Relaxed crystal structures

Li8CoO6 (P63cm), relaxed in r2SCAN:
{"group": "P6_3cm", "cell": {"a": 5.472, "c": 10.712}, "sites": [["Li", "4b", "1/3", "2/3", 0], ["Li", "6c", 0.3134, 0, 0.139], ["Li", "6c", 0.3906, 0, 0.779], ["Co", "2a", 0, 0, 0.4107], ["O", "2a", 0, 0, 0.2395], ["O", "4b", "1/3", "2/3", 0.1903], ["O", "6c", 0.3124, 0, 0.9575]]}

BiCoO3 (P4mm), relaxed in r2SCAN:
{"group": "P4mm", "cell": {"a": 3.717, "c": 4.745}, "sites": [["Bi", "1a", 0, 0, 0], ["Co", "1b", 0.5, 0.5, 0.5733], ["O", "1b", 0.5, 0.5, 0.206], ["O", "2c", 0.5, 0, 0.7266]]}

LiFeO2 (Pna21), relaxed in r2SCAN:
{"group": "Pna2_1", "cell": {"a": 5.448, "b": 6.34, "c": 5.058}, "sites": [["Fe", "4a", 0.0835, 0.1265, 0], ["Li", "4a", 0.4177, 0.1243, 0.4956], ["O", "4a", 0.4087, 0.1359, 0.8894], ["O", "4a", 0.073, 0.1137, 0.3683]]}

LiFeO2 (Pna21), relaxed in HSE06:
{"group": "Pna2_1", "cell": {"a": 5.48, "b": 6.375, "c": 5.057}, "sites": [["Fe", "4a", 0.0841, 0.1263, 0], ["Li", "4a", 0.4176, 0.1242, 0.4957], ["O", "4a", 0.4088, 0.1369, 0.8913], ["O", "4a", 0.072, 0.1133, 0.3692]]}

KCoO2 (Pna21), relaxed in r2SCAN:
{"group": "Pna2_1", "cell": {"a": 5.428, "b": 8.205, "c": 5.429}, "sites": [["Co", "4a", 0.0422, 0.1249, 0], ["K", "4a", 0.4646, 0.1222, 0.474], ["O", "4a", 0.3717, 0.1882, 0.9595], ["O", "4a", -0.019, 0.0627, 0.3271]]}

KFeO2 (Pna21), relaxed in r2SCAN:
{"group": "Pna2_1", "cell": {"a": 5.707, "b": 7.912, "c": 5.646}, "sites": [["Fe", "4a", 0.0501, 0.1257, 0], ["K", "4a", 0.453, 0.1231, 0.4803], ["O", "4a", 0.3595, 0.188, 0.9453], ["O", "4a", 0.0167, 0.0614, 0.3145]]}

CoFe2O4 (Imma), relaxed in r2SCAN:
{"group": "Imma", "cell": {"a": 5.926, "b": 5.818, "c": 8.345}, "sites": [["Fe", "4e", 0, 0.25, 0.8787], ["Co", "4b", 0, 0, 0.5], ["Fe", "4c", 0.25, 0.25, 0.25], ["O", "8h", 0, 0.9875, 0.7476], ["O", "8i", 0.2588, 0.25, 0.0073]]}

MgFe2O4 (Imma), relaxed in r2SCAN:
{"group": "Imma", "cell": {"a": 5.892, "b": 5.925, "c": 8.327}, "sites": [["Fe", "4e", 0, 0.25, 0.8797], ["Mg", "4b", 0, 0, 0.5], ["Fe", "4c", 0.25, 0.25, 0.25], ["O", "8h", 0, 0.9875, 0.7493], ["O", "8i", 0.2585, 0.25, 0.0126]]}

LiFe5O8 (P1), relaxed in r2SCAN:
{"group": "P1", "cell": {"a": 5.517, "b": 6.462, "c": 5.187, "alpha": 90.19, "beta": 90.13, "gamma": 90.29}, "sites": [["Fe", "1a", 0.0835, 0.1265, 0], ["Fe", "1a", 0.9291, 0.863, 0.5076], ["Fe", "1a", 0.5892, 0.3808, -0.0019], ["Fe", "1a", 0.412, 0.622, 0.506], ["Fe", "1a", 0.4249, 0.1166, 0.5011], ["Li", "1a", 0.0903, 0.6218, 1], ["O", "1a", 0.402, 0.1565, 0.8518], ["O", "1a", 0.5925, 0.8736, 0.4301], ["O", "1a", 0.9095, 0.3584, 0.9321], ["O", "1a", 0.1058, 0.6503, 0.3815], ["O", "1a", 0.1119, 0.0873, 0.3548], ["O", "1a", 0.9751, 0.8866, 0.8529], ["O", "1a", 0.531, 0.3698, 0.3531], ["O", "1a", 0.4226, 0.5927, 0.8531]]}

Li3Fe5O9 (P21), relaxed in r2SCAN:
{"group": "P2_1", "cell": {"a": 5.468, "b": 5.123, "c": 14.681, "beta": 100.66}, "sites": [["Fe", "2a", 0.8293, -0.0052, 0.0006], ["Fe", "2a", 0.3895, 0.0029, 0.1189], ["Fe", "2a", 0.9543, 0.0044, 0.2269], ["Fe", "2a", 0.8399, 0.5, 0.3376], ["Fe", "2a", 0.3908, 0.5014, 0.4446], ["Li", "2a", 0.2843, 0.4963, 0.2262], ["Li", "2a", 0.5061, 0.9981, 0.3372], ["Li", "2a", 0.0566, 0.9988, 0.4447], ["O", "2a", 0.8421, 0.358, 0.979], ["O", "2a", 0.3381, 0.3545, 0.1051], ["O", "2a", 0.718, 0.9301, 0.1129], ["O", "2a", 0.9636, 0.3562, 0.2412], ["O", "2a", 0.276, 0.8877, 0.2228], ["O", "2a", 0.5176, 0.3887, 0.3411], ["O", "2a", 0.8429, 0.8645, 0.3283], ["O", "2a", 0.0651, 0.393, 0.443], ["O", "2a", 0.4028, 0.8663, 0.45]]}

Li3Fe5O9 (P21), relaxed in r2SCAN:
{"group": "P2_1", "cell": {"a": 9.506, "b": 5.109, "c": 8.424, "beta": 101.03}, "sites": [["Fe", "2a", 0.1256, 0.0036, 0.2772], ["Fe", "2a", 0.2399, 0, 0.9475], ["Fe", "2a", 0.464, 0.0031, 0.2704], ["Fe", "2a", 0.6849, -0.0022, 0.6102], ["Fe", "2a", 0.8008, 0.0006, 0.2756], ["Li", "2a", 0.907, 0.9984, 0.9416], ["Li", "2a", 0.0207, 0.996, 0.6096], ["Li", "2a", 0.5732, 0.9967, 0.9429], ["O", "2a", 0.9018, 0.3978, 0.937], ["O", "2a", 0.0185, 0.3849, 0.6199], ["O", "2a", 0.1377, 0.3667, 0.2903], ["O", "2a", 0.2389, 0.364, 0.9331], ["O", "2a", 0.3536, 0.422, 0.6153], ["O", "2a", 0.4392, 0.3562, 0.2742], ["O", "2a", 0.5792, 0.3886, 0.9424], ["O", "2a", 0.6894, 0.3581, 0.6373], ["O", "2a", 0.8119, 0.3543, 0.2531]]}

LiFeO2 (I-42d), relaxed in r2SCAN:
{"group": "I-42d", "cell": {"a": 4.451, "c": 8.765}, "sites": [["Fe", "4a", 0, 0, 0], ["Li", "4b", 0, 0, 0.5], ["O", "8d", 0.2284, 0.25, 0.125]]}

Li4Fe6O11 (C2), relaxed in r2SCAN:
{"group": "C2", "cell": {"a": 9.881, "b": 4.485, "c": 11.41, "beta": 105.99}, "sites": [["Fe", "4c", 0.2268, 0.5, 0.094], ["Fe", "4c", 0.9572, 0.4964, 0.1866], ["Fe", "4c", 0.1363, 0.5018, 0.4547], ["Li", "4c", 0.1817, -0.0012, 0.2729], ["Li", "4c", 0.9087, 0.0003, 0.3659], ["O", "4c", 0.8466, 0.7223, 0.0527], ["O", "4c", 0.0979, 0.2937, 0.1477], ["O", "4c", 0.3232, 0.7452, 0.221], ["O", "4c", 0.0438, 0.733, 0.3202], ["O", "4c", 0.27, 0.2513, 0.4184], ["O", "2b", 0, 0.2769, 0.5]]}

Li4Fe6O11 (C2), relaxed in HSE06:
{"group": "C2", "cell": {"a": 9.95, "b": 4.509, "c": 11.479, "beta": 105.99}, "sites": [["Fe", "4c", 0.2266, 0.5, 0.0943], ["Fe", "4c", 0.9567, 0.4966, 0.1874], ["Fe", "4c", 0.1363, 0.5025, 0.4548], ["Li", "4c", 0.1812, 0.0004, 0.2733], ["Li", "4c", 0.9086, 0.0005, 0.3663], ["O", "4c", 0.8446, 0.7167, 0.0533], ["O", "4c", 0.0981, 0.2982, 0.149], ["O", "4c", 0.3235, 0.7435, 0.2207], ["O", "4c", 0.0432, 0.732, 0.3206], ["O", "4c", 0.2698, 0.2522, 0.4193], ["O", "2b", 0, 0.2796, 0.5]]}

Li4Fe6O11 (P21), relaxed in r2SCAN:
{"group": "P2_1", "cell": {"a": 5.497, "b": 5.088, "c": 17.802, "beta": 98.72}, "sites": [["Fe", "2a", 0.8254, -0.001, -0.0019], ["Fe", "2a", 0.7148, 0.4973, 0.0975], ["Fe", "2a", 0.9308, 0, 0.1876], ["Fe", "2a", 0.4696, 0.0002, 0.2764], ["Fe", "2a", 0.3498, 0.5001, 0.3661], ["Fe", "2a", 0.8938, 0.4984, 0.4547], ["Li", "2a", 0.2611, 0.4984, 0.1851], ["Li", "2a", 0.8032, 0.4956, 0.2775], ["Li", "2a", 0.0164, 0.9932, 0.3651], ["Li", "2a", 0.562, 0.9949, 0.4562], ["O", "2a", 0.8695, 0.3657, 0.0161], ["O", "2a", 0.389, 0.4302, 0.0866], ["O", "2a", 0.7709, 0.8656, 0.0933], ["O", "2a", 0.9094, 0.367, 0.1825], ["O", "2a", 0.2438, 0.8803, 0.1977], ["O", "2a", 0.4622, 0.3673, 0.2795], ["O", "2a", 0.7883, 0.8864, 0.2701], ["O", "2a", 0.028, 0.3886, 0.3693], ["O", "2a", 0.36, 0.8666, 0.3635], ["O", "2a", 0.5692, 0.3883, 0.4508], ["O", "2a", 0.9069, 0.865, 0.4593]]}

Li4Fe6O11 (C2/m), relaxed in r2SCAN:
{"group": "C2/m", "cell": {"a": 9.664, "b": 3.982, "c": 10.468, "beta": 104.25}, "sites": [["Fe", "4i", 0.216, 0.5, 0.0958], ["Fe", "4i", 0.953, 0.5, 0.1806], ["Fe", "4i", 0.1327, 0.5, 0.4578], ["Li", "4i", 0.1665, 0, 0.2703], ["Li", "4i", 0.9003, 0, 0.3627], ["O", "2b", 0, 0.5, 0], ["O", "4i", 0.2436, 0, 0.091], ["O", "4i", 0.9279, 0, 0.1858], ["O", "4i", 0.1601, 0.5, 0.2631], ["O", "4i", 0.9236, 0.5, 0.3722], ["O", "4i", 0.1539, 0, 0.4604]]}
